Relaxed point defects in Cu4LiBeMg9Al5Te20 (P1)

Each is one defect in a periodic cell, named by the atoms that it adds and removes. Nearby atoms may have rearranged, and its site needn't be the most stable one. Unless it was free, the lattice is the bulk crystal's, which may come from another functional.

Mg in place of one Li atom (Al20Be4Cu16Li3Mg37Te80, charge +1), relaxed in r2SCAN+rVV10:
160
Lattice="-13.8979 0.008 12.2878 -13.9052 0.0125 -12.2933 0.0066 -13.917 -12.2866" pbc="T T T"
Te -14.428 -11.981 -19.888
Mg -15.322 -9.765 -18.469
Cu -9.806 -12.499 -18.406
Te -11.885 -13.337 -17.106
Te -7.842 -11.723 -16.891
Te -13.243 -8.931 -16.855
Te -17.404 -10.478 -16.808
Mg -20.844 -13.895 -15.402
Mg -6.936 -13.892 -15.402
Al -16.624 -12.572 -15.372
Mg -12.48 -11.216 -15.391
Al -8.339 -9.683 -15.304
Al -13.904 -6.877 -15.298
Mg -18.136 -8.262 -15.216
Te -4.785 -13.062 -13.832
Te -18.691 -13.048 -13.837
Te -14.629 -11.951 -13.804
Te -10.397 -10.3 -13.8
Te -15.918 -7.481 -13.747
Te -11.869 -6.388 -13.741
Te -20.297 -9.012 -13.636
Mg -23.604 -12.524 -12.316
Mg -9.706 -12.536 -12.309
Cu -19.428 -11.068 -12.323
Cu -5.534 -11.079 -12.326
Mg -15.239 -9.725 -12.267
Be -20.855 -6.973 -12.31
Be -6.956 -6.983 -12.306
Cu -16.769 -5.525 -12.259
Mg -12.572 -4.139 -12.268
Cu -11.05 -8.346 -12.246
Te -18.843 -6.374 -10.964
Te -22.883 -7.499 -10.934
Te -8.985 -7.506 -10.933
Te -25.822 -13.187 -10.78
Te -11.915 -13.192 -10.781
Te -21.372 -11.886 -10.811
Te -7.471 -11.894 -10.8
Te -17.469 -10.406 -10.777
Te -3.563 -10.419 -10.78
Te -15.833 -0.732 -10.784
Te -13.014 -9.133 -10.733
Te -14.794 -4.767 -10.744
Te -10.394 -3.5 -10.697
Al -4.288 -8.362 -9.351
Mg -22.214 -9.691 -9.322
Mg -8.346 -9.704 -9.32
Al -18.14 -8.328 -9.322
Mg -13.889 -6.936 -9.254
Al -9.698 -5.564 -9.259
Mg -19.458 -4.201 -9.29
Al -20.822 -13.88 -9.185
Al -6.938 -13.901 -9.186
Mg -2.793 -12.578 -9.195
Mg -16.649 -12.535 -9.151
Al -26.344 -11.162 -9.224
Al -12.488 -11.2 -9.178
Al -15.304 -2.728 -9.156
Mg -11.154 -1.362 -9.097
Te -16.104 -7.74 -7.793
Te -2.211 -7.694 -7.822
Te -24.34 -10.532 -7.679
Te -10.442 -10.537 -7.679
Te -20.117 -8.89 -7.689
Te -6.224 -8.897 -7.682
Te -11.74 -6.098 -7.69
Te -21.577 -4.985 -7.664
Te -7.688 -4.996 -7.667
Te -17.355 -3.351 -7.657
Te -4.911 -13.361 -7.588
Te -18.815 -13.336 -7.591
Te -14.431 -11.949 -7.556
Te -8.959 -0.524 -7.608
Te -13.341 -2.052 -7.492
Mg -5.674 -11.132 -6.166
Li -15.319 -9.775 -6.195
Mg -24.954 -8.287 -6.192
Mg -11.115 -8.319 -6.151
Cu -20.827 -6.939 -6.154
Cu -6.942 -6.946 -6.153
Mg -16.655 -5.578 -6.167
Cu -12.48 -4.117 -6.18
Cu -9.818 -12.497 -6.116
Mg -19.51 -11.094 -6.126
Mg -2.772 -5.526 -6.134
Mg -22.191 -2.76 -6.137
Mg -8.29 -2.771 -6.136
Cu -18.004 -1.397 -6.107
Be -13.901 -0.047 -6.135
Te -11.891 -13.337 -4.814
Te -15.941 -0.556 -4.791
Te -14.422 -4.934 -4.663
Te -0.516 -4.936 -4.665
Te -7.848 -11.736 -4.591
Te -13.307 -8.949 -4.602
Te -22.78 -7.67 -4.626
Te -8.887 -7.693 -4.636
Te -18.864 -6.229 -4.639
Te -4.972 -6.239 -4.644
Te -10.517 -3.461 -4.634
Te -24.42 -3.44 -4.631
Te -19.966 -2.171 -4.586
Te -6.065 -2.173 -4.592
Te -17.335 -10.45 -4.549
Mg -15.279 -2.76 -3.161
Mg -1.384 -2.733 -3.161
Al -25.099 -1.361 -3.183
Al -11.19 -1.392 -3.176
Al -16.64 -12.517 -3.118
Mg -12.509 -11.168 -3.142
Al -8.351 -9.683 -3.014
Mg -18.106 -8.312 -2.956
Al -13.876 -6.933 -3.043
Mg -23.596 -5.564 -3.009
Mg -9.696 -5.589 -3.011
Al -19.437 -4.24 -3.037
Al -5.543 -4.234 -3.034
Te -23.063 -0.776 -1.647
Te -9.158 -0.783 -1.648
Te -14.632 -11.954 -1.52
Te -10.402 -10.315 -1.513
Te -15.906 -7.478 -1.462
Te -17.396 -3.572 -1.533
Te -3.492 -3.586 -1.538
Te -27.071 -1.929 -1.546
Te -13.173 -1.94 -1.546
Te -11.866 -6.385 -1.449
Te -21.379 -4.987 -1.407
Te -7.48 -5 -1.409
Te -20.286 -9.006 -1.343
Li -22.274 -2.813 -0.052
Li -8.371 -2.823 -0.054
Cu -13.874 -13.905 -0.012
Mg -15.236 -9.726 -0.008
Cu -11.034 -8.346 0.03
Cu -16.767 -5.535 0.024
Mg -12.566 -4.147 0.019
Mg -18.063 -1.358 -0.001
Mg -4.164 -1.364 -0.009
Cu -13.884 0.006 -0.006
Te -18.838 -6.371 1.332
Te -13.01 -9.121 1.541
Te -14.804 -4.762 1.545
Te -20.262 -1.98 1.537
Te -6.358 -1.994 1.538
Te -15.84 -0.722 1.511
Te -10.388 -3.498 1.592
Mg -13.833 -6.906 2.997
Al -9.672 -5.557 3.026
Mg -19.471 -4.198 3.002
Al -15.293 -2.713 3.132
Mg -11.164 -1.36 3.192
Te -11.73 -6.089 4.601
Te -17.358 -3.342 4.616
Te -8.965 -0.527 4.687
Te -13.344 -2.05 4.804
Cu -12.471 -4.104 6.11
Be -13.91 -0.015 6.126
Cu -17.999 -1.383 6.178
Te -15.937 -0.547 7.499

Li in place of one Be atom (Al20Be3Cu16Li5Mg36Te80, charge -1), relaxed in r2SCAN+rVV10:
160
Lattice="-13.8979 0.008 12.2878 -13.9052 0.0125 -12.2933 0.0066 -13.917 -12.2866" pbc="T T T"
Te -14.441 -11.962 -19.843
Li -15.31 -9.774 -18.496
Cu -9.82 -12.503 -18.391
Te -11.899 -13.332 -17.089
Te -7.841 -11.718 -16.891
Te -17.317 -10.471 -16.864
Te -13.312 -8.943 -16.884
Mg -20.839 -13.893 -15.407
Mg -6.934 -13.891 -15.407
Al -16.634 -12.525 -15.406
Mg -12.519 -11.162 -15.419
Al -8.35 -9.679 -15.303
Mg -18.139 -8.33 -15.265
Al -13.901 -6.93 -15.319
Te -18.663 -13.119 -13.846
Te -4.788 -13.076 -13.822
Te -14.635 -11.949 -13.798
Te -10.409 -10.293 -13.804
Te -15.93 -7.474 -13.757
Te -20.254 -9.158 -13.722
Te -11.875 -6.378 -13.739
Mg -23.599 -12.498 -12.308
Mg -9.72 -12.511 -12.304
Cu -19.401 -11.147 -12.339
Cu -5.543 -11.089 -12.322
Mg -15.261 -9.716 -12.278
Be -6.956 -6.985 -12.303
Mg -12.535 -4.124 -12.275
Cu -11.053 -8.338 -12.245
Cu -16.691 -5.505 -12.246
Te -8.983 -7.512 -10.923
Te -18.696 -6.321 -10.871
Te -25.811 -13.181 -10.786
Te -11.918 -13.195 -10.775
Te -21.365 -11.869 -10.797
Te -7.48 -11.905 -10.795
Te -17.474 -10.388 -10.768
Te -3.595 -10.427 -10.761
Te -23.055 -7.543 -10.825
Te -15.849 -0.728 -10.783
Te -13.021 -9.131 -10.736
Te -14.732 -4.74 -10.733
Te -10.363 -3.492 -10.688
Mg -22.244 -9.672 -9.288
Mg -8.33 -9.71 -9.305
Al -18.082 -8.28 -9.298
Al -4.255 -8.345 -9.307
Mg -19.448 -4.23 -9.252
Al -20.83 -13.865 -9.187
Al -6.921 -13.91 -9.181
Mg -2.751 -12.56 -9.15
Mg -16.644 -12.514 -9.174
Al -26.392 -11.198 -9.174
Al -12.493 -11.197 -9.181
Mg -13.882 -6.932 -9.245
Al -9.684 -5.563 -9.249
Al -15.297 -2.714 -9.153
Mg -11.159 -1.351 -9.102
Te -2.22 -7.74 -7.779
Te -24.358 -10.541 -7.659
Te -10.448 -10.541 -7.685
Te -20.094 -8.881 -7.697
Te -6.228 -8.908 -7.674
Te -16.04 -7.775 -7.729
Te -11.728 -6.107 -7.683
Te -21.615 -4.999 -7.666
Te -7.678 -4.997 -7.654
Te -4.915 -13.353 -7.584
Te -18.805 -13.311 -7.615
Te -14.432 -11.956 -7.555
Te -17.34 -3.337 -7.635
Te -8.962 -0.521 -7.605
Te -13.338 -2.044 -7.494
Li -15.296 -9.807 -6.154
Mg -25.02 -8.307 -6.151
Cu -20.833 -6.944 -6.161
Mg -16.646 -5.58 -6.17
Mg -2.775 -5.573 -6.151
Cu -12.491 -4.114 -6.192
Be -13.908 -0.022 -6.16
Cu -9.832 -12.523 -6.146
Mg -19.516 -11.08 -6.137
Mg -5.618 -11.118 -6.11
Mg -11.092 -8.324 -6.135
Cu -6.933 -6.953 -6.135
Mg -22.199 -2.779 -6.144
Mg -8.286 -2.762 -6.127
Cu -17.996 -1.379 -6.093
Te -11.892 -13.336 -4.813
Te -15.925 -0.556 -4.778
Te -14.422 -4.93 -4.657
Te -10.538 -3.437 -4.654
Te -7.866 -11.782 -4.642
Te -13.291 -8.95 -4.587
Te -22.788 -7.679 -4.636
Te -8.877 -7.716 -4.619
Te -18.865 -6.237 -4.643
Te -4.974 -6.216 -4.626
Te -0.549 -4.935 -4.632
Te -24.429 -3.436 -4.621
Te -19.972 -2.18 -4.592
Te -6.034 -2.117 -4.644
Te -17.341 -10.464 -4.539
Mg -15.273 -2.745 -3.158
Al -25.095 -1.355 -3.176
Al -11.198 -1.376 -3.175
Al -16.644 -12.533 -3.109
Mg -12.489 -11.168 -3.123
Al -5.572 -4.181 -3.065
Mg -1.402 -2.743 -3.148
Al -8.305 -9.743 -3.027
Mg -18.105 -8.314 -2.954
Al -13.865 -6.925 -3.035
Mg -23.606 -5.577 -3.013
Mg -9.676 -5.565 -3.034
Al -19.434 -4.246 -3.042
Te -9.171 -0.736 -1.653
Te -23.061 -0.763 -1.638
Te -14.631 -11.962 -1.523
Te -10.392 -10.306 -1.516
Te -15.902 -7.488 -1.463
Te -11.851 -6.394 -1.457
Te -7.529 -4.804 -1.515
Te -17.386 -3.6 -1.538
Te -3.502 -3.588 -1.54
Te -27.073 -1.924 -1.55
Te -13.166 -1.948 -1.532
Te -21.383 -4.992 -1.413
Te -20.289 -9.01 -1.343
Li -22.257 -2.805 -0.056
Mg -15.276 -9.748 0.005
Li -6.977 -6.966 -0.021
Cu -16.759 -5.55 0.035
Mg -12.548 -4.161 0.021
Li -8.396 -2.763 -0.042
Mg -18.044 -1.39 0.003
Mg -4.169 -1.391 -0.002
Cu -27.788 0.021 -0.007
Cu -13.885 0.01 -0.008
Cu -11.131 -8.377 0.059
Te -18.843 -6.378 1.338
Te -14.787 -4.768 1.543
Te -20.253 -1.977 1.547
Te -15.832 -0.729 1.52
Te -13.082 -9.163 1.573
Te -10.396 -3.524 1.618
Te -6.354 -2.014 1.563
Mg -13.898 -6.939 3.045
Mg -19.461 -4.2 3.009
Al -9.759 -5.615 3.073
Al -15.286 -2.726 3.133
Mg -11.167 -1.38 3.182
Te -17.347 -3.344 4.622
Te -11.804 -6.083 4.661
Te -8.967 -0.549 4.669
Te -13.342 -2.05 4.811
Cu -17.973 -1.354 6.141
Be -13.906 -0.019 6.127
Cu -12.509 -4.096 6.153
Te -15.929 -0.548 7.499

Cu in place of one Be atom (Al20Be3Cu17Li4Mg36Te80, charge -1), relaxed in r2SCAN+rVV10:
160
Lattice="-13.8979 0.008 12.2878 -13.9052 0.0125 -12.2933 0.0066 -13.917 -12.2866" pbc="T T T"
Te -14.431 -11.959 -19.843
Li -15.315 -9.774 -18.492
Cu -9.816 -12.498 -18.399
Te -11.893 -13.335 -17.094
Te -7.839 -11.722 -16.89
Te -17.325 -10.462 -16.853
Te -13.309 -8.945 -16.887
Mg -20.839 -13.889 -15.407
Mg -6.937 -13.897 -15.405
Al -16.645 -12.525 -15.404
Mg -12.518 -11.166 -15.422
Al -8.349 -9.679 -15.306
Al -13.902 -6.931 -15.322
Mg -18.145 -8.322 -15.242
Te -18.677 -13.094 -13.836
Te -4.784 -13.071 -13.829
Te -14.639 -11.954 -13.801
Te -10.405 -10.304 -13.802
Te -15.92 -7.475 -13.751
Te -20.271 -9.087 -13.67
Te -11.877 -6.382 -13.738
Mg -23.601 -12.501 -12.313
Mg -9.714 -12.527 -12.303
Cu -19.418 -11.111 -12.339
Cu -5.536 -11.088 -12.321
Mg -15.264 -9.721 -12.275
Be -6.956 -6.985 -12.304
Mg -12.56 -4.134 -12.275
Cu -11.054 -8.346 -12.249
Cu -16.735 -5.522 -12.245
Te -22.971 -7.524 -10.897
Te -8.987 -7.513 -10.928
Te -18.776 -6.342 -10.928
Te -25.815 -13.18 -10.784
Te -11.917 -13.199 -10.773
Te -21.368 -11.875 -10.802
Te -7.477 -11.903 -10.797
Te -17.477 -10.398 -10.768
Te -3.58 -10.423 -10.769
Te -15.845 -0.73 -10.782
Te -13.021 -9.134 -10.733
Te -14.759 -4.752 -10.745
Te -10.383 -3.499 -10.694
Mg -22.237 -9.657 -9.319
Mg -8.331 -9.709 -9.306
Al -18.114 -8.277 -9.326
Al -4.251 -8.345 -9.312
Al -9.689 -5.565 -9.252
Mg -19.455 -4.237 -9.283
Al -20.833 -13.861 -9.186
Al -6.923 -13.91 -9.181
Mg -2.745 -12.557 -9.151
Mg -16.651 -12.516 -9.167
Al -26.388 -11.186 -9.179
Al -12.487 -11.2 -9.178
Mg -13.886 -6.93 -9.25
Al -15.298 -2.725 -9.156
Mg -11.163 -1.355 -9.102
Te -16.068 -7.755 -7.756
Te -2.215 -7.741 -7.784
Te -24.344 -10.537 -7.672
Te -10.444 -10.54 -7.678
Te -20.101 -8.887 -7.695
Te -6.227 -8.905 -7.679
Te -11.732 -6.107 -7.684
Te -21.611 -4.997 -7.672
Te -7.68 -4.999 -7.659
Te -4.911 -13.351 -7.587
Te -18.81 -13.324 -7.604
Te -14.43 -11.958 -7.556
Te -17.351 -3.339 -7.649
Te -8.966 -0.526 -7.605
Te -13.341 -2.049 -7.49
Li -15.305 -9.792 -6.175
Mg -25.016 -8.309 -6.154
Cu -20.833 -6.942 -6.162
Mg -16.651 -5.572 -6.169
Mg -2.772 -5.576 -6.151
Cu -12.485 -4.117 -6.184
Mg -22.198 -2.78 -6.15
Be -13.908 -0.023 -6.159
Cu -9.826 -12.515 -6.13
Mg -19.517 -11.083 -6.14
Mg -5.617 -11.116 -6.114
Mg -11.093 -8.322 -6.133
Cu -6.934 -6.953 -6.139
Mg -8.291 -2.767 -6.128
Cu -18.001 -1.384 -6.101
Te -11.892 -13.339 -4.81
Te -15.932 -0.554 -4.781
Te -14.424 -4.93 -4.658
Te -7.859 -11.762 -4.625
Te -13.297 -8.95 -4.591
Te -22.788 -7.674 -4.635
Te -8.881 -7.71 -4.62
Te -18.867 -6.237 -4.64
Te -4.97 -6.221 -4.63
Te -0.539 -4.937 -4.642
Te -10.532 -3.45 -4.639
Te -24.427 -3.443 -4.632
Te -19.975 -2.176 -4.594
Te -6.049 -2.144 -4.623
Te -17.339 -10.461 -4.546
Mg -1.403 -2.752 -3.152
Mg -15.277 -2.743 -3.162
Al -25.101 -1.366 -3.18
Al -11.193 -1.379 -3.175
Al -16.637 -12.528 -3.113
Mg -12.489 -11.167 -3.127
Al -8.301 -9.718 -3.003
Mg -18.103 -8.315 -2.953
Al -13.861 -6.924 -3.034
Mg -23.608 -5.575 -3.013
Mg -9.663 -5.575 -3.003
Al -19.436 -4.242 -3.043
Al -5.584 -4.213 -3.034
Te -27.078 -1.928 -1.551
Te -23.065 -0.769 -1.646
Te -9.166 -0.756 -1.644
Te -14.627 -11.958 -1.522
Te -10.4 -10.307 -1.517
Te -15.9 -7.485 -1.461
Te -11.859 -6.391 -1.45
Te -17.392 -3.586 -1.536
Te -3.496 -3.593 -1.542
Te -13.169 -1.944 -1.536
Te -21.383 -4.99 -1.412
Te -7.506 -4.903 -1.447
Te -20.289 -9.011 -1.342
Li -22.267 -2.807 -0.053
Mg -15.254 -9.74 0.007
Cu -6.961 -6.992 -0.018
Cu -16.761 -5.541 0.031
Mg -12.55 -4.156 0.023
Li -8.381 -2.797 -0.048
Mg -18.053 -1.369 -0.001
Mg -4.165 -1.391 -0.008
Cu -27.787 0.021 -0.011
Cu -13.886 0.01 -0.006
Cu -11.094 -8.366 0.057
Te -18.842 -6.374 1.334
Te -14.79 -4.767 1.546
Te -20.258 -1.972 1.545
Te -15.837 -0.723 1.518
Te -13.056 -9.15 1.561
Te -10.392 -3.513 1.61
Te -6.354 -2.004 1.555
Mg -13.89 -6.939 3.042
Al -9.727 -5.62 3.032
Mg -19.461 -4.197 3.008
Al -15.295 -2.721 3.133
Mg -11.162 -1.381 3.185
Te -11.772 -6.09 4.634
Te -17.35 -3.345 4.628
Te -8.966 -0.542 4.676
Te -13.344 -2.054 4.805
Cu -12.499 -4.109 6.131
Be -13.908 -0.023 6.128
Cu -17.986 -1.368 6.161
Te -15.933 -0.552 7.503

One Cu vacancy (Al20Be4Cu15Li4Mg36Te80, charge -1), relaxed in r2SCAN+rVV10:
159
Lattice="-13.8979 0.008 12.2878 -13.9052 0.0125 -12.2933 0.0066 -13.917 -12.2866" pbc="T T T"
Te -14.422 -11.945 -19.848
Li -15.318 -9.782 -18.489
Cu -9.811 -12.496 -18.409
Te -11.889 -13.335 -17.103
Te -7.842 -11.731 -16.883
Te -13.309 -8.937 -16.892
Te -17.341 -10.454 -16.839
Mg -20.857 -13.888 -15.391
Mg -6.913 -13.893 -15.388
Al -16.643 -12.525 -15.406
Mg -12.508 -11.162 -15.434
Al -8.338 -9.684 -15.299
Al -13.88 -6.915 -15.331
Mg -18.115 -8.31 -15.245
Te -18.69 -13.059 -13.836
Te -4.77 -13.07 -13.833
Te -14.632 -11.949 -13.81
Te -10.401 -10.306 -13.804
Te -15.914 -7.471 -13.755
Te -11.878 -6.367 -13.73
Te -20.298 -9.008 -13.638
Cu -13.878 -13.905 -12.296
Mg -23.666 -12.552 -12.264
Mg -9.696 -12.528 -12.307
Cu -19.437 -11.073 -12.325
Cu -5.504 -11.087 -12.317
Mg -15.242 -9.717 -12.283
Cu -11.049 -8.338 -12.254
Be -20.856 -6.972 -12.31
Be -6.952 -6.984 -12.305
Cu -16.761 -5.513 -12.265
Mg -12.6 -4.077 -12.322
Te -18.84 -6.367 -10.966
Te -22.887 -7.505 -10.938
Te -8.984 -7.503 -10.929
Te -25.914 -13.183 -10.834
Te -11.909 -13.192 -10.78
Te -21.383 -11.892 -10.814
Te -7.462 -11.89 -10.8
Te -17.472 -10.405 -10.777
Te -3.539 -10.431 -10.769
Te -15.726 -0.724 -10.826
Te -13.014 -9.127 -10.731
Te -14.793 -4.749 -10.743
Te -10.418 -3.487 -10.695
Mg -22.234 -9.702 -9.317
Mg -8.327 -9.698 -9.31
Al -4.226 -8.36 -9.325
Al -18.143 -8.323 -9.325
Mg -13.89 -6.912 -9.268
Al -9.706 -5.546 -9.268
Mg -19.458 -4.192 -9.291
Al -20.834 -13.879 -9.185
Al -6.913 -13.894 -9.181
Mg -2.704 -12.62 -9.192
Mg -16.648 -12.538 -9.152
Al -26.35 -11.232 -9.203
Al -12.486 -11.196 -9.177
Al -15.331 -2.679 -9.178
Mg -11.196 -1.288 -9.145
Te -16.101 -7.736 -7.797
Te -2.201 -7.744 -7.782
Te -24.334 -10.517 -7.673
Te -10.437 -10.537 -7.678
Te -20.122 -8.892 -7.696
Te -6.212 -8.903 -7.689
Te -11.74 -6.102 -7.687
Te -21.582 -4.987 -7.673
Te -7.688 -4.997 -7.668
Te -17.362 -3.356 -7.653
Te -18.817 -13.34 -7.595
Te -4.896 -13.344 -7.599
Te -14.429 -11.954 -7.553
Te -8.973 -0.528 -7.615
Te -13.347 -2.053 -7.499
Li -15.316 -9.772 -6.191
Mg -25.006 -8.307 -6.151
Cu -6.929 -6.95 -6.153
Cu -20.832 -6.941 -6.155
Mg -16.658 -5.572 -6.168
Mg -2.75 -5.577 -6.159
Cu -12.484 -4.108 -6.185
Be -13.906 -0.019 -6.18
Cu -9.818 -12.503 -6.111
Mg -19.519 -11.097 -6.128
Mg -5.612 -11.114 -6.128
Mg -11.111 -8.32 -6.143
Mg -22.191 -2.762 -6.136
Mg -8.292 -2.766 -6.14
Cu -18.001 -1.382 -6.112
Te -11.884 -13.346 -4.802
Te -15.934 -0.548 -4.79
Te -14.422 -4.935 -4.66
Te -7.839 -11.73 -4.602
Te -17.348 -10.449 -4.562
Te -13.298 -8.956 -4.593
Te -22.784 -7.678 -4.627
Te -8.882 -7.696 -4.629
Te -18.866 -6.232 -4.634
Te -4.964 -6.234 -4.635
Te -0.527 -4.929 -4.649
Te -10.52 -3.453 -4.63
Te -24.413 -3.45 -4.641
Te -19.965 -2.163 -4.585
Te -6.064 -2.178 -4.591
Mg -15.281 -2.741 -3.173
Al -25.137 -1.4 -3.158
Al -11.191 -1.372 -3.18
Al -16.597 -12.487 -3.094
Mg -12.576 -11.202 -3.095
Mg -1.312 -2.715 -3.122
Al -8.361 -9.699 -3.004
Mg -18.098 -8.318 -2.951
Al -13.88 -6.937 -3.039
Mg -23.608 -5.571 -3.009
Mg -9.694 -5.586 -3.01
Al -19.44 -4.235 -3.037
Al -5.515 -4.234 -3.026
Te -23.071 -0.77 -1.652
Te -9.153 -0.779 -1.646
Te -14.628 -12.061 -1.47
Te -10.412 -10.337 -1.515
Te -15.898 -7.494 -1.45
Te -11.861 -6.392 -1.45
Te -17.39 -3.577 -1.537
Te -3.478 -3.56 -1.533
Te -13.17 -1.942 -1.545
Te -27.074 -1.824 -1.5
Te -21.383 -4.985 -1.407
Te -7.474 -4.996 -1.413
Te -20.281 -9.013 -1.336
Mg -15.206 -9.793 -0.041
Cu -11.048 -8.37 0.037
Cu -16.761 -5.543 0.027
Mg -12.565 -4.153 0.016
Li -22.288 -2.805 -0.048
Li -8.359 -2.819 -0.047
Mg -18.065 -1.36 -0.006
Mg -4.087 -1.336 0.05
Te -18.836 -6.383 1.335
Te -14.791 -4.77 1.548
Te -20.26 -1.986 1.543
Te -6.339 -1.982 1.532
Te -15.839 -0.73 1.513
Te -13.012 -9.149 1.561
Te -10.386 -3.505 1.594
Mg -13.883 -6.957 3.023
Al -9.69 -5.576 3.031
Mg -19.457 -4.209 3.004
Al -15.292 -2.726 3.136
Mg -11.157 -1.362 3.195
Te -11.741 -6.106 4.597
Te -17.353 -3.349 4.63
Te -8.953 -0.526 4.682
Te -13.338 -2.054 4.804
Cu -12.479 -4.122 6.114
Be -13.904 -0.022 6.142
Cu -17.989 -1.382 6.186
Te -15.934 -0.543 7.51

One Li vacancy (Al20Be4Cu16Li3Mg36Te80, charge -1), relaxed in r2SCAN+rVV10:
159
Lattice="-13.8979 0.008 12.2878 -13.9052 0.0125 -12.2933 0.0066 -13.917 -12.2866" pbc="T T T"
Te -14.441 -11.825 -19.737
Be -13.914 -13.882 -18.489
Cu -9.821 -12.488 -18.405
Te -11.899 -13.321 -17.101
Te -17.176 -10.419 -16.952
Te -13.47 -8.962 -17.004
Te -7.842 -11.732 -16.883
Mg -12.563 -11.088 -15.497
Mg -20.83 -13.876 -15.403
Mg -6.932 -13.903 -15.396
Al -16.65 -12.457 -15.449
Al -13.864 -6.986 -15.376
Al -8.355 -9.682 -15.301
Mg -18.069 -8.393 -15.303
Te -18.676 -13.045 -13.851
Te -4.781 -13.069 -13.83
Te -14.628 -11.951 -13.823
Te -10.428 -10.311 -13.831
Te -15.909 -7.479 -13.77
Te -11.875 -6.389 -13.749
Te -20.271 -9.004 -13.649
Cu -13.88 -13.898 -12.304
Mg -23.612 -12.522 -12.302
Mg -9.711 -12.519 -12.324
Cu -19.426 -11.07 -12.331
Cu -5.517 -11.079 -12.316
Mg -15.237 -9.723 -12.302
Cu -11.045 -8.351 -12.261
Be -20.85 -6.979 -12.317
Be -6.946 -6.987 -12.297
Cu -16.762 -5.543 -12.273
Mg -12.573 -4.154 -12.282
Te -18.841 -6.375 -10.961
Te -22.881 -7.505 -10.938
Te -8.982 -7.517 -10.929
Te -25.816 -13.174 -10.773
Te -11.911 -13.192 -10.782
Te -21.368 -11.881 -10.804
Te -7.474 -11.894 -10.81
Te -17.462 -10.411 -10.777
Te -3.569 -10.417 -10.76
Te -15.844 -0.693 -10.752
Te -13.014 -9.13 -10.734
Te -14.799 -4.758 -10.746
Te -10.396 -3.504 -10.697
Mg -22.247 -9.697 -9.304
Mg -8.305 -9.701 -9.301
Al -18.145 -8.336 -9.324
Al -4.179 -8.322 -9.278
Mg -13.89 -6.928 -9.26
Al -9.689 -5.569 -9.259
Mg -19.466 -4.203 -9.287
Al -20.827 -13.883 -9.187
Al -6.907 -13.879 -9.175
Mg -16.642 -12.545 -9.157
Al -12.478 -11.196 -9.181
Al -15.298 -2.708 -9.161
Mg -2.68 -12.493 -9.081
Al -26.432 -11.205 -9.133
Mg -11.17 -1.354 -9.104
Te -16.108 -7.735 -7.791
Te -24.349 -10.517 -7.676
Te -10.433 -10.534 -7.679
Te -20.121 -8.9 -7.688
Te -6.201 -8.91 -7.686
Te -2.171 -7.929 -7.686
Te -11.74 -6.096 -7.688
Te -21.591 -4.993 -7.669
Te -7.678 -5.003 -7.663
Te -17.359 -3.343 -7.664
Te -18.809 -13.351 -7.593
Te -4.902 -13.33 -7.587
Te -14.424 -11.953 -7.555
Te -8.964 -0.523 -7.606
Te -13.349 -2.036 -7.493
Li -15.315 -9.775 -6.193
Cu -20.845 -6.949 -6.151
Mg -2.724 -5.676 -6.215
Mg -16.664 -5.565 -6.168
Cu -12.486 -4.101 -6.184
Cu -9.794 -12.492 -6.11
Mg -19.517 -11.108 -6.126
Mg -5.53 -11.077 -6.074
Mg -25.086 -8.333 -6.102
Mg -11.099 -8.314 -6.148
Cu -6.914 -6.96 -6.149
Mg -22.192 -2.763 -6.136
Mg -8.289 -2.773 -6.136
Cu -17.994 -1.371 -6.111
Te -11.875 -13.338 -4.81
Te -15.931 -0.531 -4.79
Te -0.53 -4.956 -4.66
Te -14.428 -4.924 -4.661
Te -7.813 -11.717 -4.607
Te -13.299 -8.942 -4.602
Te -22.806 -7.691 -4.642
Te -8.878 -7.687 -4.626
Te -4.943 -6.257 -4.636
Te -18.874 -6.233 -4.639
Te -24.424 -3.446 -4.632
Te -10.523 -3.445 -4.629
Te -19.963 -2.168 -4.59
Te -6.06 -2.188 -4.585
Te -17.336 -10.462 -4.549
Mg -1.375 -2.773 -3.173
Mg -15.286 -2.717 -3.178
Al -25.095 -1.37 -3.176
Al -11.204 -1.357 -3.182
Al -16.63 -12.529 -3.11
Mg -12.502 -11.166 -3.136
Al -8.331 -9.688 -3.009
Mg -18.11 -8.318 -2.951
Al -13.883 -6.923 -3.038
Mg -23.603 -5.586 -3.011
Mg -9.7 -5.58 -3.009
Al -5.519 -4.266 -3.042
Al -19.437 -4.235 -3.034
Te -23.055 -0.768 -1.648
Te -9.16 -0.783 -1.644
Te -14.623 -11.952 -1.515
Te -10.394 -10.312 -1.514
Te -15.907 -7.484 -1.458
Te -17.388 -3.573 -1.538
Te -3.489 -3.58 -1.528
Te -27.076 -1.93 -1.545
Te -13.171 -1.945 -1.54
Te -11.867 -6.386 -1.447
Te -21.382 -4.993 -1.41
Te -7.474 -5 -1.413
Te -20.291 -9.013 -1.342
Li -22.269 -2.813 -0.051
Mg -15.233 -9.728 0.036
Cu -11.051 -8.356 0.047
Cu -16.763 -5.533 0.033
Mg -12.58 -4.152 0.03
Li -8.367 -2.824 -0.048
Mg -4.144 -1.361 0.011
Mg -18.057 -1.342 -0.022
Cu -27.787 0.021 -0.001
Te -18.833 -6.381 1.341
Te -20.248 -1.981 1.537
Te -6.353 -1.987 1.545
Te -15.834 -0.736 1.512
Te -13.005 -9.138 1.577
Te -14.793 -4.792 1.567
Te -10.389 -3.51 1.595
Al -9.706 -5.584 3.037
Mg -19.448 -4.208 3.003
Mg -13.954 -6.986 3.1
Al -15.299 -2.737 3.134
Mg -11.153 -1.361 3.189
Te -11.746 -6.122 4.603
Te -17.341 -3.382 4.643
Te -8.951 -0.525 4.683
Te -13.334 -2.059 4.798
Cu -12.484 -4.133 6.111
Be -13.896 -0.026 6.125
Cu -17.988 -1.407 6.179
Te -15.926 -0.558 7.503
